Relaxed structures from a DFT study of these cases:
- an O vacancy near the interface of amorphous HfO2 on amorphous In2O3
- an O vacancy with added 2 H near the interface of amorphous HfO2 on amorphous In2O3

They can include metastable forms and reference structures, such as a clean host or a free molecule. Learned potentials proposed many of the starting structures, and made any amorphous part.

A periodic cell (H2Hf40In52O157, charge +4), relaxed in r2SCAN:
251
Lattice="11 0 0 0 11 0 0 0 26.2338" pbc="T T T"
O 7.718 3.763 0.027
Hf 5.779 5.408 0.339
O 9.527 7.248 0.318
Hf 7.693 8.173 0.257
O 5.755 9.447 0.314
O 10.952 4.588 0.391
O 4.018 6.35 0.406
O 0.992 0.901 0.545
In 1.846 5.649 0.459
In 9.759 0.27 0.661
O 7.664 0.956 0.735
O 2.686 3.697 0.954
O 2.71 9.778 1.056
In 4.052 8.232 1.234
In 5.662 0.334 1.421
In 0.709 2.925 1.387
O 3.733 1.318 1.59
O 6.666 7.011 1.573
O 8.63 9.457 1.645
In 10.803 8.331 1.844
O 9.846 2.023 1.94
O 1.683 7.27 1.943
In 7.863 2.896 2.066
O 5.591 4.563 2.128
In 2.08 0.196 2.452
O 6.072 1.991 2.679
In 4.189 3.072 2.707
O 0.976 4.775 2.879
O 0.225 10.143 3.037
O 8.172 4.71 3.199
O 1.296 1.978 3.286
O 4.336 7.475 3.276
In 7.5 9.311 3.328
O 5.603 10.227 3.306
In 6.266 6.08 3.446
In 10.118 5.363 3.564
In 2.377 6.424 3.697
O 10.105 7.466 3.69
In 10.241 1.513 3.984
O 8.213 2.035 4.129
O 3.499 4.548 4.148
O 7.15 7.665 4.428
O 2.679 10.581 4.495
In 6.311 0.992 4.617
In 1.6 3.605 4.615
O 4.303 2.048 4.679
In 4.254 9.068 4.747
O 10.421 3.501 4.89
In 0.795 9.571 5.002
O 7.895 10.483 4.978
O 2.282 8.039 5.154
In 8.086 3.793 5.286
O 6.279 5.123 5.382
O 1.308 5.606 5.511
In 8.925 7.584 5.541
O 10.717 0.466 5.7
O 9.186 5.565 5.718
In 4.731 3.745 5.862
In 3.197 0.877 6.135
O 6.643 2.517 6.234
O 5.11 10.755 6.179
O 1.833 2.562 6.418
O 10.363 8.871 6.458
O 4.614 7.942 6.574
In 9.002 10.556 6.682
In 10.794 4.797 6.799
In 2.639 6.725 6.866
In 5.988 6.378 7.14
O 7.595 7.916 7.14
O 4.146 5.218 7.304
In 0.362 1.565 7.538
O 4.18 2.352 7.534
O 1.885 10.861 7.6
O 9.875 3.113 7.707
In 5.719 9.385 7.791
In 6.022 1.43 7.891
O 1.512 4.968 8.073
O 7.414 10.814 8.11
O 10.139 0.087 8.424
O 1.557 7.672 8.358
In 0.395 9.345 8.542
In 2.922 3.604 8.6
O 7.155 5.203 8.596
O 9.81 5.911 8.586
O 4.722 10.916 9.022
In 8.172 7.22 9.057
O 5.984 7.771 9.105
O 1.544 2.057 9.409
In 9.126 4.009 9.417
In 0.677 6.157 9.514
In 2.7 0.218 9.591
O 6.4 2.362 9.715
O 9.548 8.81 9.653
In 8.636 10.795 9.986
In 5.995 4.393 10.116
O 3.898 4.276 10.332
O 1.381 9.85 10.423
O 9.329 1.808 10.569
O 0.06 4.401 10.606
In 5.514 0.835 10.862
O 6.709 10.12 10.966
In 0.308 2.37 11.123
O 3.701 7.533 11.129
O 7.974 4.258 11.172
O 7.882 7.29 11.2
In 5.763 8.08 11.153
O 0.413 7.085 11.306
O 3.543 1.031 11.379
O 5.819 5.795 11.763
In 9.676 8.23 11.764
In 1.983 8.443 11.881
In 3.77 5.607 11.972
O 9.017 10.237 12.139
In 8.361 2.551 12.326
O 6.596 1.429 12.585
In 0.116 5.371 12.695
In 7.695 5.716 12.7
O 0.885 1.253 12.813
H 5.424 2.636 12.934
O 10.291 3.487 12.908
In 2.963 1.947 13.138
O 2.106 5.903 13.095
O 4.675 3.242 13.204
O 5.883 8.701 13.214
In 7.126 10.398 13.19
O 0.193 8.771 13.319
O 9.442 6.666 13.354
O 3.105 8.884 13.566
In 10.32 10.66 13.695
O 9.21 1.483 13.964
O 1.764 3.494 14.08
O 7.263 3.97 14.134
O 4.448 5.937 14.258
O 3.695 0.702 14.611
Hf 0.127 2.451 14.617
Hf 4.614 8.027 14.683
In 2.215 10.171 14.899
Hf 5.35 4.212 14.974
O 0.378 5.895 14.976
O 9.05 9.309 14.963
O 7.002 0.332 15.145
Hf 10.463 7.682 15.102
O 0.551 0.381 15.241
Hf 2.299 5.296 15.161
Hf 7.996 2.271 15.522
O 9.694 3.593 15.543
O 6.287 8.005 15.73
O 1.199 8.521 15.802
O 3.587 3.811 15.862
O 3.851 9.481 16.13
Hf 4.961 0.534 16.194
O 5.943 2.517 16.161
O 9.043 6.566 16.336
O 3.389 6.925 16.305
O 9.242 1.046 16.52
O 0.939 2.405 16.557
Hf 8.267 10.28 16.638
O 5.936 5.301 16.668
H 3.965 6.371 16.859
Hf 7.166 7.053 17.142
Hf 9.442 4.719 17.159
O 1.731 4.994 17.18
O 6.155 10.358 17.304
O 8.068 3.232 17.387
O 10.204 9.894 17.38
Hf 0.176 0.706 17.515
Hf 2.363 8.405 17.528
O 3.714 1.157 17.574
Hf 2.554 3.154 17.613
O 8.181 8.602 17.915
O 0.547 7.417 18.005
O 1.674 10.292 17.982
Hf 6.36 3.971 18.109
O 7.788 5.487 18.437
O 4.45 3.479 18.508
O 10.621 4.428 18.685
O 8.079 10.908 18.771
O 1.569 1.703 18.94
O 6.099 7.643 18.931
Hf 10.113 8.587 18.952
O 10.134 1.572 19.074
O 2.944 6.68 19.05
Hf 1.122 5.813 19.233
O 3.549 9.162 19.168
Hf 6.516 9.73 19.157
Hf 3.036 0.22 19.38
O 2.18 3.999 19.557
O 5.092 10.981 19.855
O 9.025 7.258 19.986
Hf 0.244 2.961 20.123
O 6.094 4.529 20.141
O 10.363 10.01 20.316
Hf 8.901 0.693 20.437
Hf 7.18 6.419 20.359
Hf 4.12 3.652 20.503
O 0.471 7.596 20.503
Hf 3.86 7.685 20.47
O 7.195 1.915 20.664
O 3.65 1.741 20.837
O 0.307 4.979 21.075
O 7.177 10.237 21.104
O 1.932 10.778 21.155
O 8.517 5.131 21.304
O 9.599 2.538 21.369
O 5.49 7.071 21.353
Hf 5.678 0.844 21.623
O 3.273 4.899 21.817
Hf 0.792 9.208 21.755
O 1.133 2.53 21.918
Hf 7.463 3.565 21.898
Hf 9.925 6.567 21.864
O 2.688 8.144 21.952
O 7.822 7.561 22.103
O 5.37 2.904 22.21
O 9.281 0.204 22.429
O 9.992 8.57 22.654
O 4.25 10.942 22.718
Hf 2.496 1.126 22.765
Hf 1.359 4.482 22.927
Hf 8.078 9.613 22.907
O 6.387 5.005 22.99
O 0.755 6.52 23.031
Hf 10.229 1.833 23.314
Hf 6.344 6.994 23.402
O 6.776 0.477 23.532
O 8.22 2.998 23.635
Hf 4.425 4.491 23.56
O 6.153 8.998 23.635
O 2.986 2.921 23.696
O 0.809 0.638 23.759
O 4.44 6.568 23.767
O 1.126 9.091 23.825
O 10.828 3.711 23.944
O 9.379 6.292 23.939
Hf 2.538 7.37 23.962
O 2.506 5.263 24.441
Hf 4.973 10.367 24.567
Hf 10.432 7.936 24.727
O 3.112 0.552 24.818
O 8.562 9.059 24.82
O 3.466 8.982 24.921
O 9.337 1.245 25.059
Hf 7.375 1.846 25.125
In 9.398 4.695 25.271
O 6.881 6.635 25.323
O 5.049 3.902 25.394
Hf 1.718 10.242 25.512
O 5.445 1.149 25.623
O 1.223 7.318 25.561
In 3.564 2.329 25.843
O 10.866 9.557 26.23

A periodic cell (H2Hf40In52O157, charge +4), relaxed in r2SCAN:
251
Lattice="11 0 0 0 11 0 0 0 26.2338" pbc="T T T"
Hf 7.687 8.173 0.232
Hf 5.676 5.45 0.329
O 9.507 7.215 0.292
O 5.776 9.485 0.292
O 10.944 4.609 0.406
In 1.809 5.686 0.49
O 3.94 6.394 0.468
O 1.001 0.885 0.572
In 9.77 0.272 0.667
O 7.667 0.95 0.757
O 2.669 3.707 0.979
O 2.717 9.738 1.099
In 4.17 8.279 1.271
In 5.662 0.367 1.41
In 0.703 2.939 1.404
O 3.725 1.317 1.594
O 6.554 7.12 1.588
O 8.641 9.431 1.64
O 9.847 2.037 1.93
In 10.744 8.349 1.856
In 7.862 2.907 2.049
O 1.553 7.251 1.992
O 5.58 4.598 2.118
In 2.071 0.196 2.455
O 6.055 2.03 2.67
In 4.166 3.096 2.686
O 0.943 4.753 2.895
O 0.183 10.181 3.046
O 8.166 4.73 3.182
O 1.29 1.979 3.31
O 4.297 7.485 3.301
In 7.48 9.299 3.306
O 5.59 10.228 3.268
In 6.256 6.094 3.442
In 10.11 5.394 3.578
In 2.354 6.438 3.7
O 10.036 7.496 3.704
In 10.233 1.508 3.971
O 8.207 2.034 4.101
O 3.475 4.557 4.141
O 7.101 7.683 4.443
O 2.656 10.588 4.497
In 6.304 0.992 4.589
In 1.575 3.616 4.627
O 4.287 2.049 4.656
In 4.233 9.076 4.753
O 10.393 3.499 4.916
In 0.767 9.582 4.997
O 7.891 10.483 4.952
O 2.247 8.056 5.157
In 8.085 3.797 5.259
O 6.276 5.13 5.379
O 1.268 5.62 5.505
In 8.884 7.609 5.55
O 10.716 0.497 5.713
O 9.16 5.586 5.712
In 4.733 3.747 5.822
In 3.194 0.888 6.118
O 5.095 10.736 6.135
O 6.646 2.518 6.201
O 1.841 2.61 6.458
O 10.335 8.897 6.461
O 4.583 7.943 6.578
In 8.996 10.594 6.662
In 10.753 4.816 6.808
In 2.607 6.746 6.853
In 5.949 6.375 7.142
O 7.549 7.933 7.139
O 4.103 5.216 7.251
In 0.351 1.6 7.547
O 4.198 2.342 7.496
O 1.883 10.898 7.594
O 9.862 3.134 7.741
In 5.726 9.402 7.753
In 6.046 1.471 7.884
O 1.476 5.015 8.076
O 7.418 10.847 8.077
O 1.548 7.713 8.349
O 10.136 0.123 8.428
In 2.894 3.615 8.483
In 0.393 9.386 8.53
O 7.123 5.227 8.623
O 9.766 5.933 8.586
O 4.75 10.95 9.005
In 8.133 7.238 9.05
O 5.936 7.788 9.088
O 1.562 2.086 9.426
In 9.089 4.02 9.458
In 0.627 6.216 9.494
In 2.728 0.253 9.562
O 9.544 8.819 9.614
O 6.454 2.397 9.708
In 8.656 10.856 9.972
O 3.915 4.245 10.199
In 6.021 4.406 10.182
O 1.372 9.933 10.414
O 9.317 1.893 10.603
O 0 4.439 10.585
In 5.585 0.854 10.845
O 6.781 10.154 10.911
In 0.319 2.404 11.133
O 3.677 7.682 11.079
In 5.758 8.191 11.11
O 7.817 7.356 11.187
O 7.972 4.367 11.267
O 0.482 7.162 11.293
O 3.613 0.92 11.402
In 3.621 5.691 11.649
In 9.687 8.267 11.699
O 5.669 5.758 11.84
In 2.005 8.604 11.913
O 9.097 10.282 12.078
In 8.372 2.643 12.413
O 6.651 1.414 12.567
In 0.038 5.401 12.593
O 0.922 1.216 12.79
In 7.589 5.912 12.774
O 10.394 3.458 12.944
O 2.094 5.544 12.903
H 5.474 2.562 13.133
O 5.931 8.798 13.142
In 3.018 1.73 13.162
O 9.472 6.74 13.249
In 7.234 10.433 13.21
O 0.263 8.815 13.306
O 4.701 3.114 13.441
O 3.193 8.873 13.636
In 10.407 10.696 13.63
O 9.251 1.478 14.013
O 1.884 3.28 14.2
O 7.334 3.783 14.161
O 4.038 6.022 14.633
O 6.549 6.327 14.583
Hf 4.813 7.976 14.627
Hf 0.144 2.394 14.659
O 3.711 0.568 14.81
O 0.407 5.93 14.793
O 8.965 9.342 14.793
Hf 5.526 4.485 14.901
Hf 2.228 5.153 15.021
Hf 10.46 7.703 15.007
In 2.27 9.992 15.123
O 0.604 0.334 15.247
O 6.982 0.436 15.151
H 3.422 2.905 15.297
Hf 8.047 2.291 15.594
O 9.765 3.589 15.626
O 6.32 8.586 15.84
O 3.68 3.635 15.875
O 1.142 8.367 15.858
O 9.092 6.523 16.155
Hf 5.096 0.876 16.27
O 6.017 2.695 16.255
O 3.69 8.671 16.292
O 9.191 0.969 16.587
O 0.916 2.366 16.621
Hf 7.162 6.962 16.597
Hf 8.169 10.163 16.554
O 5.753 5.37 16.764
O 1.883 5.04 17.051
Hf 9.455 4.764 17.205
O 10.159 9.754 17.195
O 6.195 10.718 17.439
Hf 0.103 0.655 17.506
O 8.099 3.309 17.467
O 3.698 1.215 17.63
Hf 2.499 3.169 17.72
Hf 2.246 8.337 17.668
O 7.985 8.436 17.776
O 1.672 10.301 17.841
Hf 6.327 4.039 18.117
O 0.398 7.369 18.125
O 7.699 5.672 18.298
O 4.411 3.526 18.537
O 10.668 4.457 18.696
O 8.335 10.531 18.85
Hf 9.917 8.664 18.906
O 1.515 1.688 18.983
O 10.09 1.57 19.08
O 2.897 6.687 19.103
Hf 6.503 9.753 19.168
O 5.837 7.863 19.296
O 3.284 9.169 19.299
Hf 2.982 0.215 19.412
Hf 1.056 5.876 19.41
O 2.131 4.019 19.598
O 5.014 10.905 19.897
O 9 7.274 19.994
O 6.13 4.511 20.123
Hf 0.21 2.949 20.157
Hf 7.139 6.463 20.275
O 10.473 9.993 20.279
Hf 8.898 0.665 20.463
Hf 4.112 3.66 20.539
Hf 3.964 7.658 20.468
O 7.183 1.879 20.62
O 0.46 7.504 20.629
O 3.629 1.75 20.827
O 7.142 10.271 21.105
O 0.232 4.951 21.153
O 1.918 10.793 21.208
O 8.43 5.173 21.309
O 9.563 2.542 21.368
O 5.436 6.73 21.461
Hf 5.648 0.83 21.619
Hf 0.826 9.167 21.755
Hf 7.446 3.552 21.884
O 3.211 4.836 21.88
Hf 9.866 6.584 21.893
O 1.088 2.517 21.962
O 2.752 8.09 21.983
O 7.762 7.621 22.054
O 5.36 2.899 22.18
O 9.283 0.18 22.41
O 9.985 8.579 22.656
O 4.232 10.954 22.733
Hf 2.456 1.109 22.812
Hf 8.032 9.603 22.919
Hf 1.312 4.479 22.995
O 0.681 6.506 23.137
O 6.418 4.877 23.168
Hf 10.201 1.825 23.328
Hf 6.391 6.897 23.396
O 6.757 0.415 23.533
O 8.203 2.885 23.582
Hf 4.409 4.463 23.603
O 6.126 8.922 23.649
O 0.785 0.642 23.817
O 2.962 2.896 23.753
O 1.147 9.089 23.816
O 9.267 6.316 23.928
O 4.483 6.513 23.894
O 10.765 3.705 23.989
Hf 2.573 7.36 23.983
O 2.482 5.262 24.48
Hf 4.982 10.351 24.561
Hf 10.444 7.93 24.712
O 8.555 9.06 24.817
O 3.104 0.507 24.85
O 3.483 8.957 24.942
O 9.321 1.196 25.062
Hf 7.379 1.832 25.132
In 9.373 4.758 25.317
O 6.881 6.61 25.368
O 4.978 3.9 25.463
Hf 1.731 10.183 25.547
O 5.442 1.157 25.607
O 1.24 7.374 25.583
In 3.521 2.302 25.864
O 7.737 3.72 26.23
O 10.849 9.546 26.227

A periodic cell (H2Hf40In52O157, charge +4), relaxed in r2SCAN:
251
Lattice="11 0 0 0 11 0 0 0 26.2338" pbc="T T T"
Hf 7.715 8.106 0.221
Hf 5.691 5.398 0.327
O 9.53 7.144 0.26
O 5.795 9.423 0.288
O 10.966 4.559 0.41
In 1.833 5.631 0.485
O 3.959 6.34 0.464
O 1.018 0.833 0.57
In 9.797 0.221 0.667
O 7.692 0.891 0.756
O 2.69 3.648 0.991
O 2.725 9.687 1.099
In 4.172 8.227 1.263
In 5.689 0.311 1.409
In 0.72 2.891 1.41
O 3.752 1.257 1.599
O 6.586 7.053 1.57
O 8.66 9.364 1.632
In 10.775 8.297 1.838
O 9.868 1.982 1.935
In 7.883 2.851 2.041
O 1.59 7.206 1.981
O 5.596 4.553 2.119
In 2.088 0.155 2.455
O 6.075 1.981 2.664
In 4.184 3.051 2.691
O 0.963 4.723 2.904
O 0.205 10.139 3.037
O 8.182 4.682 3.161
O 1.311 1.94 3.312
O 4.317 7.457 3.298
In 7.517 9.276 3.316
O 5.618 10.194 3.289
In 6.292 6.057 3.43
In 10.12 5.356 3.564
In 2.37 6.402 3.709
O 10.082 7.464 3.695
In 10.254 1.472 3.988
O 8.226 1.996 4.103
O 3.49 4.528 4.141
O 7.149 7.642 4.436
O 2.67 10.565 4.523
In 6.323 0.972 4.603
In 1.59 3.581 4.634
O 4.302 2.031 4.664
In 4.242 9.058 4.743
O 10.412 3.461 4.91
In 0.778 9.544 4.985
O 7.923 10.452 4.966
O 2.258 8.02 5.168
In 8.111 3.765 5.255
O 6.296 5.125 5.374
O 1.303 5.578 5.537
In 8.932 7.581 5.549
O 10.752 0.464 5.734
O 9.183 5.557 5.658
In 4.746 3.748 5.82
In 3.203 0.883 6.149
O 6.658 2.521 6.195
O 5.11 10.768 6.164
O 1.844 2.575 6.463
O 10.38 8.859 6.472
O 4.604 7.982 6.568
In 9.039 10.554 6.679
In 10.76 4.795 6.816
In 2.605 6.723 6.882
In 5.973 6.426 7.084
O 7.57 7.974 7.135
O 4.137 5.244 7.25
O 4.216 2.373 7.497
In 0.359 1.608 7.59
O 9.822 3.113 7.724
O 1.932 10.919 7.705
In 5.721 9.472 7.766
In 6.072 1.514 7.908
O 1.455 4.966 8.142
O 7.456 10.882 8.069
O 9.817 5.984 8.417
O 10.193 0.082 8.455
In 2.932 3.636 8.518
O 1.641 7.655 8.465
O 7.192 5.296 8.585
In 0.527 9.375 8.571
In 8.261 7.273 8.978
O 4.764 0.045 9.084
O 5.86 7.856 9.068
In 8.931 3.993 9.415
O 1.55 2.144 9.458
In 0.568 6.173 9.547
O 9.73 8.746 9.636
In 2.75 0.36 9.695
O 6.524 2.499 9.683
In 8.709 10.956 9.965
In 5.994 4.566 10.109
O 3.984 4.314 10.171
O 1.6 9.811 10.479
O 9.349 1.997 10.626
O 10.56 4.629 10.607
O 6.837 10.232 10.84
In 5.621 0.982 10.896
In 0.356 2.756 11.144
O 7.937 7.39 11.108
In 5.981 8.27 11.055
O 7.749 4.402 11.351
O 0.671 7.034 11.443
O 5.581 6.185 11.54
O 3.642 1.075 11.562
In 9.774 8.252 11.72
O 1.884 4.229 11.931
In 3.631 5.436 11.936
O 9.156 10.312 11.964
In 1.961 8.563 12.115
In 8.329 2.696 12.446
O 6.73 1.361 12.579
In 7.523 6.016 12.715
H 3.505 10.632 12.723
O 0.922 1.489 12.845
In 0.124 5.417 12.783
In 2.922 2.498 12.974
O 10.232 3.594 13.045
O 5.804 8.934 13.034
O 3.312 7.193 13.069
In 7.318 10.433 13.185
O 4.394 4.017 13.33
O 9.443 6.787 13.301
O 0.184 8.951 13.258
O 3.174 9.878 13.276
In 10.461 10.916 13.419
O 9.207 1.505 14.051
O 7.351 3.579 14.28
O 1.632 3.794 14.445
O 6.28 6.139 14.429
Hf 4.585 8.277 14.542
O 8.829 9.391 14.59
Hf 0.09 2.578 14.683
O 0.642 6.298 14.747
O 3.599 1.36 14.752
Hf 5.591 4.226 14.898
In 2.241 10.714 15.024
Hf 10.441 7.997 15.091
O 6.905 0.334 15.163
O 0.374 0.495 15.246
H 3.437 2.932 15.43
O 1.31 8.816 15.528
Hf 2.245 5.421 15.553
O 6.246 8.466 15.645
Hf 8.007 2.146 15.691
O 9.703 3.543 15.774
O 3.422 7.076 15.944
O 3.948 9.778 15.875
O 3.634 3.75 15.958
O 9.05 6.459 16.137
Hf 5.013 0.648 16.229
O 5.958 2.555 16.292
Hf 7.074 6.85 16.463
Hf 8.09 9.998 16.466
O 9.135 0.752 16.66
O 0.932 2.357 16.685
O 5.734 5.268 16.701
O 10.03 9.158 16.852
Hf 2.314 8.447 17.24
Hf 9.336 4.739 17.322
O 1.779 4.985 17.363
Hf 0.081 0.725 17.493
O 6.268 10.702 17.505
O 8.047 3.189 17.562
O 3.687 1.124 17.659
O 7.714 8.337 17.683
O 1.581 10.351 17.709
Hf 2.541 2.988 17.822
O 0.757 7.413 17.989
Hf 6.274 3.957 18.101
O 7.616 5.613 18.27
O 4.399 3.442 18.565
O 10.621 4.472 18.755
O 8.556 10.26 18.816
Hf 10.035 8.573 18.869
O 1.486 1.566 19.022
O 3.192 8.979 19.034
O 10.047 1.58 19.057
Hf 6.606 9.607 19.132
O 5.828 7.784 19.307
Hf 2.958 0.051 19.396
Hf 1.221 5.804 19.37
O 3.152 6.245 19.522
O 2.11 3.842 19.657
O 8.996 7.248 19.883
O 4.954 10.562 19.968
O 6.132 4.435 20.127
Hf 0.192 2.921 20.176
O 10.622 9.938 20.189
Hf 7.126 6.388 20.26
Hf 8.922 0.573 20.431
O 0.441 7.44 20.496
Hf 4.024 7.669 20.453
O 7.195 1.771 20.578
Hf 4.13 3.61 20.566
O 3.719 1.638 20.731
O 7.224 10.21 21.038
O 0.283 4.896 21.157
O 1.985 10.69 21.209
O 8.453 5.099 21.253
O 9.555 2.472 21.372
O 5.45 6.677 21.471
Hf 5.64 0.718 21.559
Hf 0.871 9.063 21.721
Hf 7.46 3.464 21.848
Hf 9.892 6.506 21.837
O 1.088 2.43 21.974
O 3.201 4.68 21.96
O 7.792 7.538 22.013
O 2.762 8.049 21.973
O 5.375 2.802 22.166
O 9.34 0.092 22.356
O 10.012 8.501 22.593
O 4.25 10.912 22.746
Hf 2.469 1.04 22.832
Hf 8.053 9.533 22.891
Hf 1.325 4.415 23.004
O 6.437 4.795 23.138
O 0.713 6.471 23.092
Hf 10.215 1.756 23.32
Hf 6.416 6.819 23.378
O 6.787 0.32 23.496
O 8.206 2.796 23.555
Hf 4.433 4.376 23.622
O 6.144 8.846 23.61
O 0.808 0.577 23.835
O 2.978 2.804 23.797
O 1.157 9.031 23.798
O 9.305 6.24 23.881
O 4.51 6.428 23.901
O 10.77 3.629 23.994
Hf 2.599 7.297 23.969
O 2.483 5.202 24.495
Hf 5.009 10.281 24.55
Hf 10.467 7.863 24.671
O 8.579 8.975 24.777
O 3.129 0.424 24.863
O 3.504 8.885 24.935
O 9.33 1.098 25.038
Hf 7.401 1.76 25.116
In 9.396 4.715 25.318
O 6.911 6.538 25.353
O 5 3.826 25.484
Hf 1.743 10.113 25.539
O 5.472 1.082 25.59
O 1.256 7.317 25.563
In 3.534 2.226 25.878
O 7.775 3.643 26.21
O 10.858 9.485 26.216

A periodic cell (H2Hf40In52O157, charge +4), relaxed in r2SCAN:
251
Lattice="11 0 0 0 11 0 0 0 26.2338" pbc="T T T"
O 10.894 9.491 0.005
Hf 7.736 8.129 0.246
Hf 5.594 5.471 0.331
O 9.543 7.17 0.308
O 5.831 9.463 0.278
O 10.986 4.567 0.407
O 3.894 6.429 0.507
O 1.062 0.842 0.566
In 1.806 5.682 0.594
In 9.838 0.229 0.664
O 7.73 0.874 0.758
O 2.718 3.68 0.994
O 2.782 9.693 1.114
In 5.721 0.342 1.402
In 0.757 2.903 1.398
In 4.276 8.279 1.373
O 3.78 1.279 1.592
O 6.501 7.165 1.62
O 8.668 9.361 1.68
O 9.903 2 1.904
In 10.745 8.338 1.894
In 7.919 2.858 2.034
O 5.58 4.605 2.108
O 1.544 7.268 2.066
In 2.12 0.171 2.45
O 6.091 2.022 2.649
In 4.184 3.077 2.691
O 0.983 4.777 2.897
O 0.194 10.209 3.05
O 8.2 4.689 3.15
O 1.359 1.973 3.301
O 5.615 10.191 3.268
In 6.384 6.019 3.445
O 4.284 7.487 3.379
In 7.499 9.236 3.352
In 10.129 5.386 3.59
In 2.361 6.453 3.778
O 10.079 7.505 3.774
In 10.291 1.47 3.94
O 8.25 1.971 4.078
O 3.488 4.536 4.161
O 7.173 7.609 4.491
O 2.665 10.575 4.511
In 6.321 0.976 4.574
In 1.575 3.623 4.642
O 4.315 2.022 4.65
O 10.421 3.469 4.844
In 4.222 9.076 4.801
In 0.763 9.578 4.998
O 7.862 10.442 4.996
In 8.181 3.697 5.302
O 2.224 8.061 5.269
O 6.328 5.086 5.394
O 1.29 5.606 5.568
O 10.732 0.485 5.708
O 9.171 5.537 5.652
In 8.95 7.567 5.655
In 4.758 3.747 5.805
In 3.181 0.894 6.132
O 6.677 2.476 6.185
O 5.089 10.755 6.192
O 1.836 2.615 6.473
O 10.379 8.917 6.514
O 4.586 7.967 6.602
In 9.001 10.599 6.671
In 10.73 4.892 6.89
In 2.575 6.759 6.975
In 5.977 6.409 7.074
O 7.537 7.951 7.185
O 4.136 5.241 7.257
In 0.319 1.619 7.542
O 4.211 2.365 7.463
O 9.716 3.12 7.562
O 1.891 10.946 7.665
In 5.711 9.416 7.796
In 6.023 1.442 7.855
O 7.405 10.832 8.1
O 1.475 5.04 8.154
O 10.01 6.418 8.227
O 10.126 0.126 8.421
In 2.903 3.634 8.439
O 7.26 5.253 8.598
In 0.399 9.334 8.551
O 1.744 7.712 8.68
In 8.252 7.216 9.036
O 4.716 0.056 9.084
O 5.821 7.77 9.084
In 8.688 3.577 9.345
O 1.475 2.225 9.409
In 2.677 0.447 9.643
O 6.642 2.504 9.579
In 0.526 6.081 9.65
O 9.543 8.859 9.699
H 3.046 7.623 10.049
In 8.644 10.869 9.971
O 4.032 4.122 10.126
In 5.998 4.593 10.109
O 10.289 4.495 10.303
O 1.309 10.084 10.42
O 9.28 1.885 10.665
In 5.585 1.007 10.858
O 6.693 10.179 10.923
O 3.344 7.598 10.996
In 0.302 2.839 11.113
In 5.754 8.203 11.08
O 7.766 7.338 11.168
O 7.63 4.374 11.429
O 0.306 7.158 11.414
O 3.603 1.213 11.457
O 1.594 4.765 11.588
In 3.534 5.363 11.72
O 5.48 6.107 11.67
In 9.523 8.28 11.814
In 1.71 8.683 11.841
O 9.036 10.336 12.039
In 8.279 2.707 12.465
O 6.641 1.409 12.577
O 0.923 1.545 12.78
In 10.976 5.524 12.831
In 7.382 5.949 12.816
H 3.838 9.695 12.95
O 10.221 3.628 12.956
In 3.018 2.326 13.14
O 5.705 8.916 13.13
In 7.208 10.464 13.182
O 4.242 4.083 13.331
O 0.161 8.986 13.284
O 9.278 6.802 13.407
O 3.126 9.2 13.393
In 10.433 10.941 13.408
O 9.213 1.557 14.03
O 7.256 3.694 14.316
O 1.645 3.776 14.254
O 6.037 6.27 14.522
O 3.71 0.996 14.631
Hf 0.118 2.569 14.632
O 8.866 9.405 14.634
O 0.666 6.33 14.663
Hf 4.869 8.132 14.805
Hf 5.411 4.237 15.005
In 2.291 10.473 14.969
Hf 10.444 8.025 15.124
O 6.939 0.345 15.162
O 0.491 0.478 15.168
Hf 2.229 5.325 15.542
O 1.311 8.732 15.611
Hf 8 2.194 15.655
O 9.728 3.578 15.704
O 3.423 6.974 15.799
O 6.468 8.524 15.828
O 3.612 3.856 16.002
O 4.008 9.642 16.016
Hf 5.027 0.613 16.237
O 9.14 6.451 16.206
O 5.948 2.544 16.296
Hf 8.152 10.038 16.506
O 9.195 0.806 16.6
O 0.957 2.374 16.623
Hf 7.225 6.832 16.648
O 5.847 5.263 16.783
O 10.087 9.231 16.878
Hf 9.428 4.68 17.334
O 1.655 4.997 17.338
Hf 2.338 8.415 17.315
Hf 0.14 0.723 17.453
O 8.101 3.163 17.539
O 6.309 10.683 17.51
O 3.702 1.115 17.625
Hf 2.626 3.018 17.718
O 1.611 10.309 17.73
O 7.896 8.319 17.819
O 0.739 7.428 18.049
Hf 6.344 3.92 18.151
O 7.736 5.574 18.334
O 4.472 3.381 18.575
O 10.638 4.426 18.814
O 8.567 10.33 18.802
Hf 10.026 8.575 18.885
O 10.118 1.548 19.041
O 1.542 1.57 18.968
O 3.236 8.992 19.074
Hf 6.639 9.617 19.161
O 5.877 7.767 19.292
Hf 2.988 0.063 19.401
Hf 1.233 5.795 19.395
O 3.159 6.299 19.442
O 2.175 3.85 19.605
O 9.052 7.233 19.952
O 5 10.589 19.964
Hf 0.274 2.888 20.162
O 6.159 4.448 20.15
O 10.604 9.918 20.23
Hf 7.171 6.391 20.318
Hf 8.976 0.575 20.435
Hf 4.05 7.655 20.47
O 7.233 1.773 20.573
Hf 4.151 3.582 20.563
O 0.491 7.426 20.555
O 3.731 1.623 20.759
O 7.264 10.199 21.051
O 0.347 4.882 21.169
O 2.005 10.679 21.201
O 8.497 5.086 21.284
O 9.62 2.449 21.356
O 5.487 6.707 21.505
Hf 5.686 0.714 21.579
Hf 0.896 9.056 21.75
Hf 7.495 3.455 21.857
O 3.251 4.695 21.943
Hf 9.938 6.495 21.87
O 1.15 2.425 21.971
O 7.828 7.529 22.046
O 2.795 8.021 21.996
O 5.413 2.79 22.17
O 9.366 0.086 22.37
O 10.042 8.493 22.632
O 4.285 10.893 22.742
Hf 2.515 1.029 22.831
Hf 8.09 9.53 22.909
Hf 1.371 4.406 23.016
O 6.474 4.793 23.141
O 0.722 6.447 23.14
Hf 10.262 1.738 23.314
Hf 6.476 6.81 23.431
O 6.817 0.314 23.488
O 8.253 2.782 23.547
Hf 4.468 4.379 23.621
O 6.184 8.837 23.635
O 0.849 0.554 23.817
O 3.02 2.804 23.793
O 1.187 9.007 23.824
O 9.3 6.243 23.919
O 10.811 3.613 23.992
O 4.572 6.421 23.969
Hf 2.634 7.283 24.009
O 2.534 5.199 24.486
Hf 5.041 10.279 24.561
Hf 10.492 7.856 24.711
O 8.6 8.98 24.808
O 3.163 0.428 24.868
O 3.536 8.896 24.926
O 9.374 1.078 25.028
Hf 7.449 1.75 25.12
In 9.425 4.678 25.303
O 6.93 6.534 25.421
O 5.014 3.862 25.501
O 5.507 1.107 25.579
O 1.282 7.313 25.595
Hf 1.791 10.101 25.556
In 3.562 2.241 25.878
O 7.848 3.582 26.194
